Relaxed structures: R-3m Ti5Al2C3(0001) on C2/m As2Te3(100)

10 cells of Ti5Al2C3(0001) on 2 of As2Te3(100), with [41-50] along [010]; the film is strained by +2.6% and −3.2% in the plane and +0.3% along its normal. The learned potential PET-MAD placed the film on the substrate, for up to three pairs of terminations. DFT then relaxed up to 6 Å on each side of the interface, with the rest of the substrate held and the rest of the film rigid, and the same atoms of each slab alone.

The interface (20 Al, 32 As, 30 C, 48 Te and 50 Ti atoms), relaxed in r2SCAN+rVV10:
180
Lattice="-8.0433 0 0 -4.0217 -10.0225 0 0 0 57.6" pbc="T T F"
Te -6.034 -4.893 6.569
Te -2.013 -4.893 6.569
As -8.044 -3.519 7.769
As -4.022 -3.519 7.769
Te -8.052 -8.195 7.983
Te -4.03 -8.195 7.983
As -10.063 -6.538 9.109
As -6.042 -6.538 9.109
Te -6.039 -1.243 9.416
Te -2.018 -1.243 9.416
Te -8.046 -4.66 10.133
Te -4.024 -4.66 10.133
As -8.053 -9.417 10.444
As -4.031 -9.417 10.444
Te -10.061 -7.757 11.564
Te -6.039 -7.757 11.564
As -6.033 -2.468 11.739
As -2.011 -2.468 11.739
Te -8.043 -1.063 12.946
Te -4.022 -1.063 12.946
Te -8.043 -5.408 13.938
Te -4.022 -5.408 13.938
As -6.032 -4.003 15.145
As -2.011 -4.003 15.145
Te -10.054 -8.725 15.321
Te -6.032 -8.725 15.321
As -8.043 -7.074 16.43
As -4.022 -7.074 16.43
Te -8.043 -1.841 16.7
Te -4.022 -1.841 16.7
Te -10.054 -5.222 17.487
Te -6.033 -5.222 17.487
As -10.054 -10.011 17.757
As -6.032 -10.011 17.757
Te -8.043 -8.36 18.866
Te -4.022 -8.36 18.866
As -8.043 -3.06 19.042
As -4.022 -3.06 19.042
Te -6.032 -1.655 20.249
Te -2.011 -1.655 20.249
Te -10.054 -6 21.241
Te -6.032 -6 21.241
As -8.043 -4.595 22.448
As -4.022 -4.595 22.448
Te -8.043 -9.317 22.623
Te -4.022 -9.317 22.623
As -10.054 -7.666 23.733
As -6.032 -7.666 23.733
Te -6.032 -2.433 24.002
Te -2.011 -2.433 24.002
Te -8.043 -5.814 24.79
Te -4.022 -5.814 24.79
As -8.043 -0.581 25.06
As -4.022 -0.581 25.06
Te -10.054 -8.952 26.169
Te -6.032 -8.952 26.169
As -6.033 -3.652 26.345
As -2.011 -3.652 26.345
Te -8.043 -2.247 27.552
Te -4.022 -2.247 27.552
Te -8.043 -6.591 28.543
Te -4.022 -6.591 28.543
Te -6.062 -0.027 29.618
Te -6.001 -9.945 29.682
As -10.049 -5.292 29.714
As -6.437 -5.058 30.121
As -4.109 -8.073 30.725
As -8.071 -8.565 30.908
Te -8.054 -3.399 31.552
Te -4.09 -2.601 31.872
As -6.401 -1.37 31.873
Te -10.081 -6.509 32.023
Te -6.08 -6.673 32.148
As -2.772 -0.381 32.177
Te -8.347 -8.864 35.031
Te -3.906 -9.215 35.057
As -3.6 -5.089 35.119
Te -6.153 -3.401 35.059
Te -1.631 -2.266 35.057
As -9.104 -5.629 35.247
Ti -8.183 -3.978 37.138
Ti -7.353 -9.987 37.23
Ti -10.195 -8.986 37.22
Ti -4.933 -7.962 37.25
Ti -7.848 -6.992 37.179
Ti -5.319 -4.955 37.221
Ti -2.968 -2.996 37.233
Ti -0.556 -0.954 37.236
Ti -2.567 -5.947 37.292
Ti -5.784 -1.967 37.265
C -7.117 -5.323 38.236
C -3.892 -9.299 38.341
C -6.704 -8.338 38.264
C -9.508 -7.339 38.298
C -4.299 -6.321 38.342
C -1.878 -4.3 38.311
C -4.716 -3.317 38.315
C -7.51 -2.303 38.279
C -2.267 -1.329 38.321
C -5.077 -0.29 38.285
Ti -5.631 -9.658 39.599
Ti -8.44 -8.659 39.591
Ti -3.216 -7.657 39.611
Ti -6.046 -6.647 39.582
Ti -8.834 -5.643 39.594
Ti -3.624 -4.645 39.62
Ti -6.45 -3.658 39.584
Ti -1.202 -2.653 39.592
Ti -4.017 -1.641 39.599
Ti -6.835 -0.636 39.601
C -7.369 -9.993 40.89
C -10.183 -8.993 40.891
C -4.96 -7.987 40.893
C -7.771 -6.987 40.882
C -2.541 -5.984 40.89
C -5.366 -4.983 40.888
C -8.175 -3.981 40.882
C -2.947 -2.978 40.89
C -5.763 -1.976 40.885
C -0.532 -0.973 40.892
Ti -3.881 -9.341 41.968
Ti -6.696 -8.339 41.968
Ti -9.511 -7.337 41.968
Ti -4.283 -6.334 41.968
Ti -7.098 -5.332 41.968
Ti -1.87 -4.33 41.968
Ti -4.686 -3.328 41.968
Ti -7.501 -2.325 41.968
Ti -2.272 -1.323 41.968
Ti -5.088 -0.321 41.968
Al -5.619 -9.684 44.258
Al -8.434 -8.681 44.258
Al -3.206 -7.679 44.258
Al -6.021 -6.677 44.258
Al -8.836 -5.675 44.258
Al -3.608 -4.672 44.258
Al -6.423 -3.67 44.258
Al -1.195 -2.668 44.258
Al -4.01 -1.665 44.258
Al -6.825 -0.663 44.258
Ti -3.881 -9.335 46.512
Ti -6.696 -8.333 46.512
Ti -9.511 -7.33 46.512
Ti -4.283 -6.328 46.512
Ti -7.098 -5.326 46.512
Ti -1.87 -4.324 46.512
Ti -4.685 -3.321 46.512
Ti -7.5 -2.319 46.512
Ti -2.272 -1.317 46.512
Ti -5.087 -0.315 46.512
C -7.368 -9.997 47.658
C -10.183 -8.994 47.658
C -4.955 -7.992 47.658
C -7.77 -6.99 47.658
C -2.542 -5.988 47.658
C -5.357 -4.985 47.658
C -8.173 -3.983 47.658
C -2.944 -2.981 47.658
C -5.76 -1.979 47.658
C -0.531 -0.976 47.658
Ti -5.63 -9.656 48.818
Ti -8.445 -8.653 48.818
Ti -3.217 -7.651 48.818
Ti -6.032 -6.649 48.818
Ti -8.847 -5.647 48.818
Ti -3.619 -4.644 48.818
Ti -6.434 -3.642 48.818
Ti -1.206 -2.64 48.818
Ti -4.021 -1.638 48.818
Ti -6.836 -0.635 48.818
Al -3.891 -9.293 51.052
Al -6.706 -8.291 51.052
Al -9.521 -7.289 51.052
Al -4.293 -6.287 51.052
Al -7.108 -5.284 51.052
Al -1.88 -4.282 51.052
Al -4.695 -3.28 51.052
Al -7.51 -2.277 51.052
Al -2.282 -1.275 51.052
Al -5.097 -0.273 51.052

The strained slab of R-3m Ti5Al2C3(0001) alone (20 Al, 30 C and 50 Ti atoms), relaxed in r2SCAN+rVV10:
100
Lattice="-8.0433 0 0 -4.0217 -10.0225 0 0 0 26.88" pbc="T T F"
Ti -7.382 -9.977 6.548
Ti -10.197 -8.975 6.549
Ti -4.969 -7.973 6.548
Ti -7.784 -6.97 6.548
Ti -2.556 -5.968 6.548
Ti -5.371 -4.966 6.548
Ti -8.187 -3.964 6.548
Ti -2.958 -2.961 6.548
Ti -5.773 -1.959 6.549
Ti -0.545 -0.957 6.548
C -3.891 -9.33 7.581
C -6.706 -8.327 7.581
C -9.521 -7.325 7.581
C -4.293 -6.323 7.581
C -7.108 -5.321 7.581
C -1.88 -4.318 7.581
C -4.695 -3.316 7.581
C -7.511 -2.314 7.581
C -2.282 -1.312 7.581
C -5.097 -0.309 7.581
Ti -5.632 -9.663 8.909
Ti -8.447 -8.661 8.909
Ti -3.219 -7.659 8.909
Ti -6.034 -6.657 8.909
Ti -8.849 -5.654 8.909
Ti -3.621 -4.652 8.909
Ti -6.436 -3.65 8.909
Ti -1.208 -2.647 8.909
Ti -4.023 -1.645 8.909
Ti -6.838 -0.643 8.909
C -7.372 -9.998 10.192
C -10.187 -8.995 10.192
C -4.959 -7.993 10.192
C -7.774 -6.991 10.192
C -2.546 -5.989 10.192
C -5.361 -4.986 10.192
C -8.176 -3.984 10.192
C -2.948 -2.982 10.192
C -5.763 -1.98 10.192
C -0.535 -0.977 10.192
Ti -3.881 -9.346 11.269
Ti -6.696 -8.344 11.269
Ti -9.512 -7.341 11.269
Ti -4.284 -6.339 11.269
Ti -7.099 -5.337 11.269
Ti -1.871 -4.335 11.269
Ti -4.686 -3.332 11.269
Ti -7.501 -2.33 11.269
Ti -2.273 -1.328 11.269
Ti -5.088 -0.326 11.269
Al -5.619 -9.688 13.558
Al -8.434 -8.686 13.558
Al -3.206 -7.684 13.558
Al -6.021 -6.682 13.558
Al -8.836 -5.679 13.558
Al -3.608 -4.677 13.558
Al -6.423 -3.675 13.558
Al -1.195 -2.673 13.558
Al -4.01 -1.67 13.558
Al -6.825 -0.668 13.558
Ti -3.881 -9.34 15.812
Ti -6.696 -8.337 15.812
Ti -9.511 -7.335 15.812
Ti -4.283 -6.333 15.812
Ti -7.098 -5.331 15.812
Ti -1.87 -4.328 15.812
Ti -4.685 -3.326 15.812
Ti -7.501 -2.324 15.812
Ti -2.272 -1.322 15.812
Ti -5.088 -0.319 15.812
C -7.368 -10.001 16.958
C -10.184 -8.999 16.958
C -4.955 -7.997 16.958
C -7.771 -6.995 16.958
C -2.542 -5.992 16.958
C -5.358 -4.99 16.958
C -8.173 -3.988 16.958
C -2.945 -2.986 16.958
C -5.76 -1.983 16.958
C -0.532 -0.981 16.958
Ti -5.63 -9.661 18.118
Ti -8.445 -8.658 18.118
Ti -3.217 -7.656 18.118
Ti -6.032 -6.654 18.118
Ti -8.847 -5.652 18.118
Ti -3.619 -4.649 18.118
Ti -6.434 -3.647 18.118
Ti -1.206 -2.645 18.118
Ti -4.021 -1.643 18.118
Ti -6.836 -0.64 18.118
Al -3.891 -9.298 20.352
Al -6.706 -8.296 20.352
Al -9.521 -7.293 20.352
Al -4.293 -6.291 20.352
Al -7.108 -5.289 20.352
Al -1.88 -4.287 20.352
Al -4.695 -3.284 20.352
Al -7.511 -2.282 20.352
Al -2.282 -1.28 20.352
Al -5.098 -0.278 20.352
